Relaxed structures from a DFT study of SiF3 adsorbed on Si-terminated PtSi(011) (axes b < a < c)

They can include metastable forms and reference structures, such as a clean host or a free molecule. Learned potentials proposed many of the starting structures, and made any amorphous part.

A slab (F3Pt48Si49), relaxed in rev-vdW-DF2 with the first 48 atoms held:
100
Lattice="13.2958 0 0 -5.9615 11.8844 0 0 0 25" pbc="T T F"
Si 6.135 1.099 6
Si 12.101 1.52 6
Si 1.321 4.07 6
Si 7.286 4.491 6
Si -3.494 7.041 6
Si 2.472 7.462 6
Si 4.988 10.012 6
Si -2.342 10.433 6
Pt 3.877 0.831 6.859
Pt 8.06 2.352 6.859
Pt -0.938 3.802 6.859
Pt 3.245 5.323 6.859
Pt 7.544 6.773 6.859
Pt -1.569 8.294 6.859
Pt 2.729 9.744 6.859
Pt 6.912 11.265 6.859
Pt 10.164 0.376 7.21
Pt 1.167 1.826 7.21
Pt 5.35 3.347 7.21
Pt 9.648 4.797 7.21
Pt 0.535 6.318 7.21
Pt 4.834 7.768 7.21
Pt -4.279 9.289 7.21
Pt 0.019 10.739 7.21
Si 7.906 0.108 8.069
Si 10.422 2.658 8.069
Si 3.091 3.079 8.069
Si 5.607 5.629 8.069
Si -1.723 6.051 8.069
Si 0.793 8.601 8.069
Si 6.758 9.022 8.069
Si -4.021 11.572 8.069
Si 4.608 0.151 9.099
Si 7.124 2.701 9.099
Si -0.206 3.122 9.099
Si 2.31 5.672 9.099
Si 8.275 6.093 9.099
Si -2.505 8.643 9.099
Si 3.461 9.065 9.099
Si 5.977 11.615 9.099
Pt 0.567 0.984 9.958
Pt 4.866 2.433 9.958
Pt 9.049 3.955 9.958
Pt 0.051 5.405 9.958
Pt 4.234 6.926 9.958
Pt 8.533 8.376 9.958
Pt -0.58 9.897 9.958
Pt 3.719 11.347 9.958
Pt 6.941 0.478 10.269
Pt 11.176 1.972 10.269
Pt 2.141 3.443 10.268
Pt 6.362 4.939 10.265
Pt -2.676 6.415 10.264
Pt 1.546 7.911 10.265
Pt 5.808 9.384 10.26
Pt -3.265 10.882 10.265
Si 2.849 1.298 11.12
Si 8.934 1.654 11.11
Si -1.967 4.274 11.125
Si 4.133 4.608 11.118
Si 6.514 7.242 11.12
Si -0.687 7.582 11.122
Si 1.689 10.216 11.098
Si 7.8 10.551 11.121
Si -0.424 1.223 12.282
Si 5.556 1.63 12.282
Si 8.059 4.203 12.288
Si 0.726 4.607 12.291
Si 3.246 7.152 12.279
Si 9.209 7.589 12.292
Si -1.564 10.13 12.296
Si 4.4 10.55 12.288
Pt 10.539 0.98 13.03
Pt 1.561 2.42 13.048
Pt 5.733 3.941 13.042
Pt 0.919 6.913 13.034
Pt -3.894 9.898 13.047
Pt 10.037 5.404 13.052
Pt 5.215 8.367 13.051
Pt 0.409 11.327 13.102
Pt 3.603 0.426 13.197
Pt 7.849 1.92 13.216
Pt -1.23 3.39 13.2
Pt 3.033 4.862 13.201
Pt 7.247 6.369 13.198
Pt -1.783 7.838 13.208
Pt 2.429 9.327 13.168
Pt 6.699 10.815 13.204
Si 2.678 11.641 14.085
Si 1.314 0.171 14.156
Si 3.833 2.713 14.168
Si 9.786 3.142 14.152
Si -0.987 5.684 14.175
Si 4.971 6.104 14.162
Si 7.488 8.659 14.164
Si 0.16 9.07 14.156
Si 3.257 11.288 16.313
F 4.578 10.406 16.462
F 9.492 0.778 17.073
F 2.101 10.532 17.11

A slab (F3Pt48Si49), relaxed in rev-vdW-DF2 with the first 48 atoms held:
100
Lattice="13.2958 0 0 -5.9615 11.8844 0 0 0 25" pbc="T T F"
Si 6.135 1.099 6
Si 12.101 1.52 6
Si 1.321 4.07 6
Si 7.286 4.491 6
Si -3.494 7.041 6
Si 2.472 7.462 6
Si 4.988 10.012 6
Si -2.342 10.433 6
Pt 3.877 0.831 6.859
Pt 8.06 2.352 6.859
Pt -0.938 3.802 6.859
Pt 3.245 5.323 6.859
Pt 7.544 6.773 6.859
Pt -1.569 8.294 6.859
Pt 2.729 9.744 6.859
Pt 6.912 11.265 6.859
Pt 10.164 0.376 7.21
Pt 1.167 1.826 7.21
Pt 5.35 3.347 7.21
Pt 9.648 4.797 7.21
Pt 0.535 6.318 7.21
Pt 4.834 7.768 7.21
Pt -4.279 9.289 7.21
Pt 0.019 10.739 7.21
Si 7.906 0.108 8.069
Si 10.422 2.658 8.069
Si 3.091 3.079 8.069
Si 5.607 5.629 8.069
Si -1.723 6.051 8.069
Si 0.793 8.601 8.069
Si 6.758 9.022 8.069
Si -4.021 11.572 8.069
Si 4.608 0.151 9.099
Si 7.124 2.701 9.099
Si -0.206 3.122 9.099
Si 2.31 5.672 9.099
Si 8.275 6.093 9.099
Si -2.505 8.643 9.099
Si 3.461 9.065 9.099
Si 5.977 11.615 9.099
Pt 0.567 0.984 9.958
Pt 4.866 2.433 9.958
Pt 9.049 3.955 9.958
Pt 0.051 5.405 9.958
Pt 4.234 6.926 9.958
Pt 8.533 8.376 9.958
Pt -0.58 9.897 9.958
Pt 3.719 11.347 9.958
Pt 6.956 0.47 10.26
Pt 11.178 1.969 10.265
Pt 2.126 3.449 10.269
Pt 6.361 4.943 10.269
Pt -2.673 6.414 10.268
Pt 1.548 7.91 10.265
Pt 5.806 9.386 10.264
Pt -3.269 10.882 10.265
Si 2.836 1.302 11.098
Si 8.947 1.638 11.121
Si -1.965 4.269 11.12
Si 4.119 4.625 11.11
Si 6.515 7.245 11.125
Si -0.681 7.579 11.118
Si 1.699 10.213 11.12
Si 7.794 10.553 11.122
Si -0.417 1.216 12.296
Si 5.547 1.636 12.288
Si 8.057 4.194 12.282
Si 0.742 4.601 12.282
Si 3.244 7.174 12.288
Si 9.207 7.578 12.291
Si -1.568 10.123 12.279
Si 4.395 10.559 12.291
Pt 10.549 0.985 13.047
Pt 5.725 3.951 13.031
Pt 10.042 5.391 13.048
Pt 0.919 6.912 13.042
Pt -3.895 9.884 13.035
Pt 1.557 2.413 13.102
Pt 5.222 8.375 13.052
Pt 0.4 11.338 13.051
Pt 3.576 0.414 13.168
Pt 7.846 1.902 13.204
Pt -1.212 3.397 13.197
Pt 3.035 4.891 13.216
Pt 7.252 6.361 13.2
Pt -1.781 7.833 13.201
Pt 2.433 9.34 13.198
Pt 6.699 10.809 13.208
Si 3.825 2.728 14.085
Si 1.306 0.157 14.156
Si 9.795 3.142 14.155
Si -0.982 5.684 14.168
Si 4.972 6.113 14.152
Si 7.494 8.655 14.175
Si 0.156 9.075 14.162
Si 2.673 11.63 14.163
Si 4.405 2.375 16.313
F 5.719 1.483 16.461
F 3.244 1.63 17.113
F 4.691 3.75 17.07

A slab (F3Pt48Si49), relaxed in rev-vdW-DF2 with the first 48 atoms held:
100
Lattice="13.2958 0 0 -5.9615 11.8844 0 0 0 25" pbc="T T F"
Si 6.135 1.099 6
Si 12.101 1.52 6
Si 1.321 4.07 6
Si 7.286 4.491 6
Si -3.494 7.041 6
Si 2.472 7.462 6
Si 4.988 10.012 6
Si -2.342 10.433 6
Pt 3.877 0.831 6.859
Pt 8.06 2.352 6.859
Pt -0.938 3.802 6.859
Pt 3.245 5.323 6.859
Pt 7.544 6.773 6.859
Pt -1.569 8.294 6.859
Pt 2.729 9.744 6.859
Pt 6.912 11.265 6.859
Pt 10.164 0.376 7.21
Pt 1.167 1.826 7.21
Pt 5.35 3.347 7.21
Pt 9.648 4.797 7.21
Pt 0.535 6.318 7.21
Pt 4.834 7.768 7.21
Pt -4.279 9.289 7.21
Pt 0.019 10.739 7.21
Si 7.906 0.108 8.069
Si 10.422 2.658 8.069
Si 3.091 3.079 8.069
Si 5.607 5.629 8.069
Si -1.723 6.051 8.069
Si 0.793 8.601 8.069
Si 6.758 9.022 8.069
Si -4.021 11.572 8.069
Si 4.608 0.151 9.099
Si 7.124 2.701 9.099
Si -0.206 3.122 9.099
Si 2.31 5.672 9.099
Si 8.275 6.093 9.099
Si -2.505 8.643 9.099
Si 3.461 9.065 9.099
Si 5.977 11.615 9.099
Pt 0.567 0.984 9.958
Pt 4.866 2.433 9.958
Pt 9.049 3.955 9.958
Pt 0.051 5.405 9.958
Pt 4.234 6.926 9.958
Pt 8.533 8.376 9.958
Pt -0.58 9.897 9.958
Pt 3.719 11.347 9.958
Pt 6.956 0.471 10.268
Pt 11.177 1.968 10.265
Pt 2.139 3.443 10.264
Pt 6.36 4.94 10.265
Pt -2.673 6.413 10.26
Pt 1.55 7.911 10.265
Pt 5.793 9.391 10.269
Pt -3.267 10.885 10.269
Si 2.848 1.303 11.125
Si 8.948 1.637 11.118
Si -1.968 4.271 11.12
Si 4.127 4.611 11.122
Si 6.503 7.245 11.098
Si -0.682 7.58 11.121
Si 1.702 10.211 11.12
Si 7.787 10.567 11.11
Si -0.423 1.232 12.288
Si 5.54 1.636 12.291
Si 8.06 4.181 12.279
Si 0.727 4.617 12.292
Si 3.251 7.159 12.296
Si 9.214 7.579 12.288
Si -1.571 10.137 12.282
Si 4.409 10.543 12.282
Pt 10.548 0.97 13.042
Pt 5.733 3.942 13.035
Pt 0.92 6.927 13.047
Pt -3.904 9.893 13.03
Pt 0.414 11.333 13.048
Pt 1.555 2.433 13.052
Pt 10.029 5.396 13.051
Pt 5.224 8.356 13.102
Pt 3.585 0.419 13.2
Pt 7.847 1.891 13.201
Pt -1.234 3.397 13.198
Pt 3.032 4.867 13.208
Pt 7.243 6.356 13.169
Pt -1.783 7.844 13.204
Pt 2.456 9.339 13.197
Pt 6.702 10.834 13.216
Si 7.492 8.671 14.085
Si 1.305 0.171 14.152
Si 3.827 2.713 14.175
Si 9.785 3.133 14.162
Si -0.994 5.688 14.163
Si 4.974 6.099 14.156
Si 0.167 9.084 14.155
Si 2.686 11.627 14.168
Si 8.071 8.319 16.313
F 9.369 7.404 16.464
F 6.898 7.599 17.12
F 8.382 9.691 17.062

A slab (F3Pt48Si49), relaxed in rev-vdW-DF2 with the first 48 atoms held:
100
Lattice="13.2958 0 0 -5.9615 11.8844 0 0 0 25" pbc="T T F"
Si 6.135 1.099 6
Si 12.101 1.52 6
Si 1.321 4.07 6
Si 7.286 4.491 6
Si -3.494 7.041 6
Si 2.472 7.462 6
Si 4.988 10.012 6
Si -2.342 10.433 6
Pt 3.877 0.831 6.859
Pt 8.06 2.352 6.859
Pt -0.938 3.802 6.859
Pt 3.245 5.323 6.859
Pt 7.544 6.773 6.859
Pt -1.569 8.294 6.859
Pt 2.729 9.744 6.859
Pt 6.912 11.265 6.859
Pt 10.164 0.376 7.21
Pt 1.167 1.826 7.21
Pt 5.35 3.347 7.21
Pt 9.648 4.797 7.21
Pt 0.535 6.318 7.21
Pt 4.834 7.768 7.21
Pt -4.279 9.289 7.21
Pt 0.019 10.739 7.21
Si 7.906 0.108 8.069
Si 10.422 2.658 8.069
Si 3.091 3.079 8.069
Si 5.607 5.629 8.069
Si -1.723 6.051 8.069
Si 0.793 8.601 8.069
Si 6.758 9.022 8.069
Si -4.021 11.572 8.069
Si 4.608 0.151 9.099
Si 7.124 2.701 9.099
Si -0.206 3.122 9.099
Si 2.31 5.672 9.099
Si 8.275 6.093 9.099
Si -2.505 8.643 9.099
Si 3.461 9.065 9.099
Si 5.977 11.615 9.099
Pt 0.567 0.984 9.958
Pt 4.866 2.433 9.958
Pt 9.049 3.955 9.958
Pt 0.051 5.405 9.958
Pt 4.234 6.926 9.958
Pt 8.533 8.376 9.958
Pt -0.58 9.897 9.958
Pt 3.719 11.347 9.958
Pt 6.956 0.471 10.268
Pt 11.177 1.968 10.265
Pt 2.139 3.443 10.265
Pt 6.36 4.94 10.265
Pt -2.673 6.413 10.26
Pt 1.55 7.911 10.265
Pt 5.793 9.391 10.269
Pt -3.267 10.885 10.269
Si 2.848 1.303 11.125
Si 8.948 1.637 11.118
Si -1.968 4.271 11.12
Si 4.127 4.611 11.122
Si 6.503 7.245 11.098
Si -0.682 7.58 11.121
Si 1.702 10.211 11.12
Si 7.787 10.567 11.11
Si -0.423 1.232 12.288
Si 5.54 1.636 12.291
Si 8.06 4.18 12.279
Si 0.727 4.617 12.292
Si 3.251 7.159 12.296
Si 9.214 7.578 12.288
Si -1.571 10.137 12.282
Si 4.409 10.543 12.282
Pt 10.548 0.97 13.042
Pt 5.733 3.942 13.035
Pt 0.92 6.927 13.047
Pt -3.903 9.893 13.03
Pt 0.414 11.333 13.048
Pt 1.555 2.433 13.052
Pt 10.029 5.396 13.051
Pt 5.224 8.356 13.102
Pt 3.585 0.419 13.2
Pt 7.847 1.891 13.201
Pt -1.234 3.397 13.198
Pt 3.032 4.867 13.208
Pt 7.244 6.356 13.168
Pt -1.783 7.844 13.204
Pt 2.456 9.339 13.197
Pt 6.702 10.834 13.216
Si 7.493 8.67 14.085
Si 1.305 0.171 14.152
Si 3.827 2.713 14.175
Si 9.785 3.132 14.162
Si -0.994 5.688 14.163
Si 4.974 6.099 14.156
Si 0.167 9.084 14.156
Si 2.686 11.627 14.168
Si 8.075 8.316 16.312
F 9.38 7.41 16.459
F 6.909 7.584 17.117
F 8.377 9.689 17.065
